Relaxed surfaces of CuY4S3 (R-3m)

Miller indices refer to the conventional cell with roughly a = 3.9 Å, c = 38.9 Å. A slab's termination, or an adsorbate's site, needn't be the most stable one. Unless it was free, the lattice is the bulk crystal's, which may come from another functional.

A (01-18) slab (4 Cu, 12 S and 16 Y atoms), relaxed in r2SCAN:
32
Lattice="3.8915 0 0 0 15.9937 0 0 0 23.774" pbc="T T F"
S 1.946 2.391 7.484
S 1.946 14.508 7.523
S 1.946 10.607 7.641
Y 0 0.485 7.82
Y 0 4.41 7.762
Cu 1.946 6.525 7.791
Y 0 8.583 7.888
Y 0 12.572 7.896
Y 1.946 2.586 10.412
Y 1.946 14.596 10.392
S 0 0.552 10.457
Cu 0 4.631 10.475
Y 1.946 6.696 10.537
Y 1.946 10.651 10.476
S 0 12.63 10.547
S 0 8.718 10.613
Y 0 0.674 13.237
S 1.946 10.733 13.227
S 1.946 14.645 13.161
Cu 1.946 2.738 13.299
S 1.946 6.817 13.317
Y 0 12.712 13.298
Y 0 4.783 13.362
Y 0 8.767 13.382
Y 1.946 10.791 15.877
Y 1.946 14.781 15.886
Cu 0 0.844 15.983
Y 1.946 2.96 16.012
Y 1.946 6.885 15.954
S 0 12.756 16.133
S 0 4.978 16.29
S 0 8.855 16.251

A (01-15) slab (8 Cu, 24 S and 32 Y atoms), relaxed in r2SCAN:
64
Lattice="3.8915 0 0 0 28.7459 0 0 0 27.7085" pbc="T T F"
Cu 0 28.615 7.478
S 1.946 10.282 8.287
Y 0 12.193 8.277
S 0 24.665 8.279
Y 1.946 26.66 8.268
Y 0 8.491 9.006
Y 1.946 22.888 9.018
S 1.946 6.517 9.065
S 0 20.92 9.09
Y 0 4.71 9.771
Y 1.946 19.117 9.796
S 1.946 2.757 9.92
S 0 17.156 9.882
Y 0 0.66 10.26
Y 1.946 15.139 10.317
Cu 0 13.14 10.696
Cu 1.946 27.409 10.826
Y 0 25.368 11.118
Y 1.946 11.057 11.152
S 0 9.058 11.578
S 1.946 23.424 11.607
Y 1.946 7.137 11.891
Y 0 21.518 11.919
S 0 5.24 12.352
S 1.946 19.61 12.375
Y 1.946 3.304 12.677
Y 0 17.661 12.678
S 1.946 15.742 13.042
S 0 1.421 13.059
Y 0 13.735 13.414
Y 1.946 28.229 13.453
Cu 0 26.177 13.789
Cu 1.946 11.674 13.919
Y 0 9.621 14.256
Y 1.946 24.116 14.294
S 1.946 7.684 14.65
S 0 22.109 14.666
Y 0 5.801 15.031
Y 1.946 20.19 15.031
S 0 18.241 15.334
S 1.946 3.865 15.357
Y 0 1.968 15.818
Y 1.946 16.333 15.79
S 1.946 0.047 16.13
S 0 14.426 16.102
Y 1.946 12.483 16.59
Y 0 26.794 16.556
Cu 0 10.442 16.883
Cu 1.946 24.711 17.012
Y 1.946 8.445 17.448
Y 0 22.712 17.391
S 0 6.348 17.789
S 1.946 20.695 17.826
Y 1.946 4.395 17.937
Y 0 18.734 17.913
S 0 2.588 18.643
S 1.946 16.93 18.618
Y 1.946 0.614 18.703
Y 0 14.963 18.691
Y 0 11.191 19.441
S 1.946 13.186 19.429
Y 1.946 25.658 19.431
S 0 27.569 19.421
Cu 1.946 9.236 20.23

A (01-15) slab (4 Cu, 12 S and 16 Y atoms), relaxed in r2SCAN with the first 12 atoms held:
32
Lattice="3.8915 0 0 1.9457 14.373 0 0 0 27.3516" pbc="T T F"
S 3.891 9.043 11.489
Y 1.946 7.165 11.913
S 3.891 5.211 12.303
Y 1.946 3.256 12.694
S 3.891 1.379 13.117
Y 3.891 13.773 13.497
Cu 1.946 11.739 13.854
Y 3.891 9.705 14.211
S 1.946 7.726 14.591
Y 3.891 5.848 15.015
S 1.946 3.894 15.405
Y 3.891 1.939 15.796
Cu 1.946 14.265 7.506
S 1.946 10.293 8.253
Y 3.891 12.298 8.26
Y 3.891 8.487 8.93
S 1.946 6.51 9.06
Y 3.891 4.684 9.743
S 1.946 2.737 9.934
Y 3.891 0.653 10.303
Cu 3.891 13.031 10.827
Y 1.946 10.998 11.108
S 1.946 0.037 16.155
Y 1.946 12.42 16.581
Cu 3.891 10.341 16.951
Y 1.946 8.341 17.32
S 3.891 6.346 17.811
Y 1.946 4.395 17.963
Y 1.946 0.597 18.726
S 3.891 2.574 18.652
Y 3.891 11.258 19.405
S 1.946 13.176 19.438

A (0 1 -1 11) slab (5 Cu, 15 S and 20 Y atoms), relaxed in r2SCAN with the first 14 atoms held:
40
Lattice="3.8915 0 0 1.9457 18.1033 0 0 0 27.2934" pbc="T T F"
Y 1.946 11.169 11.531
Cu 3.891 13.203 11.893
Y 1.946 15.236 12.255
S 3.891 17.225 12.576
Y 3.891 1.031 12.821
S 1.946 3.001 13.124
Y 3.891 4.971 13.427
S 1.946 6.88 13.673
Y 3.891 8.869 13.994
Cu 1.946 10.902 14.356
Y 3.891 12.936 14.718
S 1.946 14.925 15.039
Y 3.891 16.834 15.284
S 3.891 0.7 15.587
S 1.946 3.982 7.673
Y 3.891 5.72 8.07
S 1.946 7.718 8.061
S 1.946 11.499 8.605
Y 3.891 9.588 8.665
Y 3.891 13.417 9.18
Cu 1.946 15.474 9.507
Y 3.891 17.471 9.867
S 3.891 1.364 10.059
Y 1.946 3.32 10.276
S 3.891 5.291 10.695
Y 1.946 7.29 10.912
S 3.891 9.191 11.266
Y 1.946 2.645 15.935
S 3.891 4.583 16.102
Y 1.946 6.569 16.487
Cu 3.891 8.731 16.8
Y 1.946 10.749 17.162
Y 1.946 14.601 17.634
S 3.891 12.703 17.652
Y 3.891 0.35 18.18
S 3.891 16.486 18.19
S 1.946 2.18 18.762
Y 3.891 4.159 18.77
Cu 1.946 6.09 19.32
Y 3.891 7.993 19.367

A (0 1 -1 11) slab (10 Cu, 30 S and 40 Y atoms), relaxed in r2SCAN:
80
Lattice="3.8915 0 0 0 36.2066 0 0 0 27.6145" pbc="T T F"
S 0 3.698 8.115
Cu 0 35.436 8.124
Y 0 20.477 8.232
S 1.946 22.435 8.22
Y 1.946 1.636 8.329
S 0 7.684 8.514
Y 1.946 5.628 8.628
Y 0 24.264 8.894
S 1.946 26.257 8.906
Y 1.946 9.648 9.102
S 0 11.611 9.078
Cu 1.946 34.377 9.232
Y 0 28.15 9.538
S 1.946 30.101 9.515
Y 1.946 13.596 9.727
Cu 0 15.834 9.885
Y 0 32.118 10.058
Y 1.946 17.958 10.313
Y 0 35.839 10.711
S 0 19.905 10.81
Y 0 3.524 10.944
S 1.946 1.603 10.988
Y 1.946 21.852 11.004
S 1.946 5.466 11.262
Y 0 7.421 11.362
S 0 23.807 11.501
S 1.946 9.333 11.715
Y 1.946 25.793 11.742
Y 0 11.332 11.965
S 0 27.686 12.153
Cu 1.946 13.328 12.424
Y 1.946 29.672 12.382
Y 0 15.449 12.632
Cu 0 31.681 12.783
S 1.946 17.48 13.098
Y 1.946 33.663 13.122
Y 0 19.424 13.437
S 0 35.631 13.484
Y 1.946 1.34 13.655
S 0 3.301 13.807
S 1.946 21.404 13.807
Y 1.946 5.262 13.959
S 0 7.177 14.13
Y 0 23.384 14.178
Y 1.946 9.145 14.493
S 1.946 25.328 14.516
Cu 0 11.127 14.832
Y 0 27.359 14.982
Y 1.946 13.136 15.232
Cu 1.946 29.479 15.19
S 0 15.122 15.461
Y 0 31.476 15.649
Y 1.946 17.015 15.873
S 1.946 33.475 15.9
S 0 19.001 16.114
Y 0 35.387 16.253
S 1.946 1.136 16.352
S 1.946 4.998 16.627
Y 1.946 20.956 16.611
Y 0 3.078 16.67
S 0 22.903 16.805
Y 0 6.969 16.904
Y 1.946 24.85 17.302
Y 0 10.69 17.556
Cu 0 26.974 17.729
Y 1.946 29.212 17.887
S 1.946 12.707 18.099
Y 0 14.658 18.076
Cu 1.946 8.431 18.382
S 0 31.197 18.536
Y 1.946 33.16 18.513
S 1.946 16.551 18.709
Y 0 18.544 18.72
Y 1.946 0.973 18.986
S 0 35.124 19.1
Y 1.946 4.965 19.285
S 1.946 20.373 19.394
Y 0 22.331 19.382
S 0 2.904 19.499
Cu 0 7.372 19.491

A (0 1 -1 14) slab (5 Cu, 15 S and 20 Y atoms), relaxed in r2SCAN:
40
Lattice="3.8915 0 0 0 20.5518 0 0 0 25.9966" pbc="T T F"
S 0 19.449 7.709
Y 1.946 0.573 8.286
Y 0 11.031 8.381
S 0 2.557 8.529
Cu 1.946 12.904 8.622
Y 1.946 4.338 9.336
Y 0 14.728 9.39
S 0 6.223 9.502
S 1.946 16.643 9.794
Y 1.946 8.084 10.231
Y 0 18.527 10.247
S 1.946 20.436 10.839
Cu 0 10.016 10.864
Y 0 1.816 11.328
Y 1.946 12.112 11.422
S 1.946 3.676 11.884
S 0 14.055 12.014
Y 0 5.626 12.361
Y 1.946 15.927 12.499
Cu 1.946 7.577 12.998
S 0 17.853 12.998
Y 1.946 19.779 13.498
Y 0 9.529 13.636
S 0 1.099 13.983
S 1.946 11.478 14.113
Y 1.946 3.042 14.575
Y 0 13.338 14.668
Cu 0 5.138 15.133
S 1.946 15.27 15.157
Y 0 17.179 15.75
Y 1.946 7.071 15.765
S 1.946 19.063 16.202
S 0 8.931 16.494
Y 0 0.427 16.606
Y 1.946 10.816 16.661
Cu 1.946 2.25 17.375
S 0 12.597 17.467
Y 0 4.123 17.616
Y 1.946 14.581 17.71
S 0 16.257 18.287

A (02-27) slab (7 Cu, 21 S and 28 Y atoms), relaxed in r2SCAN with the first 24 atoms held:
56
Lattice="3.8915 0 0 1.9457 27.6037 0 0 0 28.6538" pbc="T T F"
Y 3.891 14.343 11.913
S 3.891 22.739 12.064
Y 1.946 3.803 12.296
Cu 1.946 12.362 12.496
Y 1.946 20.921 12.696
S 3.891 1.985 12.928
Y 3.891 10.381 13.079
S 3.891 19.023 13.303
Y 1.946 0.061 13.528
S 1.946 8.457 13.679
Y 1.946 17.124 13.911
Cu 1.946 25.684 14.111
Y 3.891 6.639 14.311
S 3.891 15.307 14.543
Y 3.891 23.702 14.694
S 1.946 4.741 14.919
Y 1.946 13.383 15.143
S 1.946 21.779 15.294
Y 3.891 2.843 15.526
Cu 3.891 11.402 15.726
Y 3.891 19.961 15.926
S 1.946 1.025 16.158
Y 1.946 9.421 16.309
S 1.946 18.063 16.534
Cu 1.946 27.548 7.57
Y 3.891 25.634 8.468
S 1.946 23.625 8.712
Cu 3.891 13.222 9.184
Y 3.891 21.907 9.58
S 1.946 19.955 9.93
Y 1.946 11.323 10.071
Y 3.891 0.788 10.307
S 3.891 9.327 10.332
Y 3.891 18.219 10.815
Cu 3.891 26.578 10.983
Y 1.946 7.596 11.207
S 1.946 16.317 11.23
Y 1.946 24.617 11.471
S 3.891 5.663 11.572
Y 1.946 26.683 16.744
S 3.891 7.506 17.04
Y 3.891 16.208 17.169
Cu 3.891 24.661 17.344
Y 1.946 5.589 17.385
S 1.946 14.355 17.721
Y 1.946 22.71 17.94
S 3.891 3.828 18.292
Y 3.891 12.516 18.284
Y 1.946 1.861 18.637
S 3.891 20.789 18.641
Y 1.946 18.874 19.015
S 3.891 0.144 19.511
Y 3.891 25.83 19.693
S 3.891 17.136 19.917
Y 1.946 15.14 20.228
S 3.891 13.428 20.813

A (01-12) slab (4 Cu, 12 S and 16 Y atoms), relaxed in r2SCAN with the first 14 atoms held:
32
Lattice="3.8915 0 0 0 13.4194 0 0 0 30.2679" pbc="T T F"
S 1.946 9.121 12.617
S 0 2.606 12.65
Y 1.946 0.768 13.478
Y 0 7.393 13.463
S 1.946 5.581 14.295
Cu 0 12.291 14.295
Y 0 3.77 15.127
Y 1.946 10.394 15.112
S 0 8.557 15.94
S 1.946 2.041 15.973
Y 0 0.204 16.8
Y 1.946 6.828 16.786
S 0 5.017 17.618
Cu 1.946 11.727 17.618
Cu 0 13.369 7.572
Y 1.946 11.573 8.695
S 0 9.609 9.184
Y 0 1.127 10.192
Y 1.946 8.002 10.244
S 0 6.126 10.867
Cu 1.946 12.814 11.073
Y 1.946 4.391 11.811
Y 0 10.925 11.8
Y 0 9.821 18.433
Y 1.946 3.256 18.474
S 0 1.49 19.244
S 1.946 8.008 19.365
Y 0 6.158 19.975
Y 1.946 13.149 20.018
S 1.946 4.519 21.076
Y 0 2.57 21.64
S 1.946 0.942 22.419

A (0 1 -1 17) slab (6 Cu, 18 S and 24 Y atoms), relaxed in r2SCAN with the first 19 atoms held:
48
Lattice="3.8915 0 0 1.9457 23.2323 0 0 0 27.9986" pbc="T T F"
Cu 1.946 4.91 11.887
Y 1.946 13.28 12.133
S 1.946 21.586 12.286
Y 3.891 6.821 12.672
S 3.891 15.141 12.847
Y 1.946 0.23 13.022
S 1.946 8.697 13.407
Y 1.946 17.002 13.56
Cu 3.891 2.14 13.806
Y 3.891 10.51 14.052
S 3.891 18.816 14.205
Y 1.946 4.05 14.591
S 1.946 12.371 14.766
Y 1.946 20.692 14.941
S 3.891 5.927 15.327
Y 3.891 14.232 15.48
Cu 3.891 22.602 15.725
Y 1.946 7.74 15.971
S 1.946 16.045 16.124
S 3.891 17.318 7.715
Y 1.946 18.915 8.473
S 3.891 20.845 8.914
Y 1.946 6.038 9.456
S 1.946 14.268 9.664
Y 1.946 22.556 9.858
Cu 3.891 7.845 9.955
Y 3.891 15.969 10.032
S 1.946 1.183 10.238
Y 1.946 9.602 10.856
S 1.946 17.9 10.936
Y 3.891 2.972 11.154
S 3.891 11.464 11.452
Y 3.891 19.815 11.62
Y 3.891 1.328 16.465
S 3.891 9.661 16.673
Y 3.891 17.869 16.662
S 1.946 3.121 17.383
Y 1.946 11.568 17.489
Y 3.891 4.991 17.766
S 3.891 13.429 18.177
Y 3.891 21.107 18.175
Cu 1.946 19.108 18.26
S 1.946 6.727 18.696
Y 1.946 15.436 18.732
Y 3.891 8.69 19.125
Cu 3.891 17.604 19.36
S 1.946 10.296 19.878
Y 1.946 18.671 20.851

A (01-11) slab (10 Cu, 30 S and 40 Y atoms), relaxed in r2SCAN with the first 39 atoms held:
80
Lattice="3.8915 0 0 -1.9457 39.8328 0 0 0 29.3085" pbc="T T F"
Y 0 7.852 11.995
S 0 35.964 12.127
Y 1.946 24.353 12.269
Cu 0 12.802 12.416
Y 1.946 1.251 12.562
S 1.946 29.474 12.704
Y 0 17.753 12.836
S 1.946 6.116 12.975
Y 1.946 34.312 13.115
S 0 22.591 13.247
Y 1.946 10.981 13.388
Cu 1.946 39.263 13.535
Y 0 27.712 13.682
S 1.946 16.101 13.823
Y 0 4.38 13.955
S 0 32.576 14.095
Y 1.946 20.939 14.234
S 0 9.218 14.366
Y 0 37.441 14.508
Cu 1.946 25.89 14.654
Y 0 14.339 14.801
S 1.946 2.728 14.942
Y 1.946 30.841 15.075
S 0 19.204 15.214
Y 1.946 7.567 15.353
S 1.946 35.679 15.485
Y 0 24.068 15.627
Cu 1.946 12.517 15.774
Y 0 0.966 15.92
S 0 29.189 16.062
Y 1.946 17.468 16.194
S 0 5.831 16.333
Y 0 34.027 16.473
S 1.946 22.306 16.605
Y 0 10.695 16.746
Cu 0 38.977 16.893
Y 1.946 27.427 17.04
S 0 15.816 17.181
Y 1.946 4.095 17.313
S 0 9.74 7.788
Y 0 37.998 8.06
Y 1.946 8.254 8.73
S 1.946 36.167 8.652
Cu 1.946 13.203 8.955
Y 0 24.588 9.181
Y 0 1.506 9.268
S 0 6.393 9.533
S 1.946 22.748 9.791
Y 0 34.665 9.86
Y 0 11.359 9.986
Cu 0 39.608 10.135
Y 1.946 27.891 10.429
Y 1.946 4.717 10.605
S 1.946 32.842 10.624
S 1.946 9.556 11.02
Y 0 21.236 11.006
Y 1.946 37.749 11.151
Cu 0 26.185 11.288
Y 1.946 14.463 11.487
S 0 3.027 11.592
S 1.946 19.414 11.739
Y 0 31.209 11.736
Y 0 20.568 17.432
S 1.946 32.342 17.544
S 1.946 8.929 17.805
Y 1.946 37.253 17.757
Cu 0 25.569 18.076
Y 1.946 14.022 18.159
S 0 2.435 18.256
Y 0 30.48 18.354
Y 0 7.169 18.589
S 1.946 19.011 18.664
Y 1.946 0.759 19.194
Cu 0 12.177 19.206
S 1.946 28.981 19.278
Y 0 17.113 19.461
S 1.946 5.614 19.796
S 1.946 15.621 20.387
Y 0 3.727 20.549
S 1.946 2.185 21.473

A (02-21) slab (7 Cu, 21 S and 28 Y atoms), relaxed in r2SCAN with the first 27 atoms held:
56
Lattice="3.8915 0 0 -1.9457 26.4838 0 0 0 29.6184" pbc="T T F"
Y 0 8.063 12.073
Cu 0 13.027 12.284
Y 0 17.992 12.495
S 0 22.843 12.701
Y 1.946 1.493 12.919
S 1.946 6.371 13.126
Y 1.946 11.248 13.333
S 1.946 16.383 13.551
Y 1.946 21.234 13.757
Cu 1.946 26.198 13.967
Y 0 4.678 14.178
S 0 9.529 14.384
Y 0 14.664 14.602
S 0 19.541 14.809
Y 0 24.419 15.016
S 1.946 3.069 15.234
Y 1.946 7.92 15.44
Cu 1.946 12.885 15.651
Y 1.946 17.849 15.862
S 1.946 22.7 16.068
Y 0 1.35 16.286
S 0 6.228 16.493
Y 0 11.106 16.7
S 0 16.24 16.918
Y 0 21.091 17.124
Cu 0 26.055 17.335
Y 1.946 4.535 17.545
S 0 9.747 7.808
Y 1.946 8.303 8.814
Cu 1.946 13.275 8.811
S 1.946 22.935 9.487
S 0 6.446 9.666
Y 0 11.474 9.924
Y 0 21.47 10.461
Cu 0 26.404 10.519
Y 1.946 4.937 10.935
S 1.946 9.723 11.033
Y 1.946 14.664 11.276
S 1.946 19.636 11.353
Y 1.946 24.604 11.651
S 0 3.214 11.79
S 1.946 9.371 17.749
Y 1.946 14.505 17.967
S 1.946 19.448 18.273
Y 1.946 24.381 18.257
S 0 2.912 18.562
Y 0 7.723 18.816
Cu 0 12.685 19.061
Y 0 17.654 19.118
Y 1.946 1.266 19.574
S 1.946 6.1 19.957
Y 1.946 10.993 20.005
S 1.946 16.2 20.385
Y 0 4.28 20.811
Y 0 14.397 21.062
S 1.946 2.77 21.797
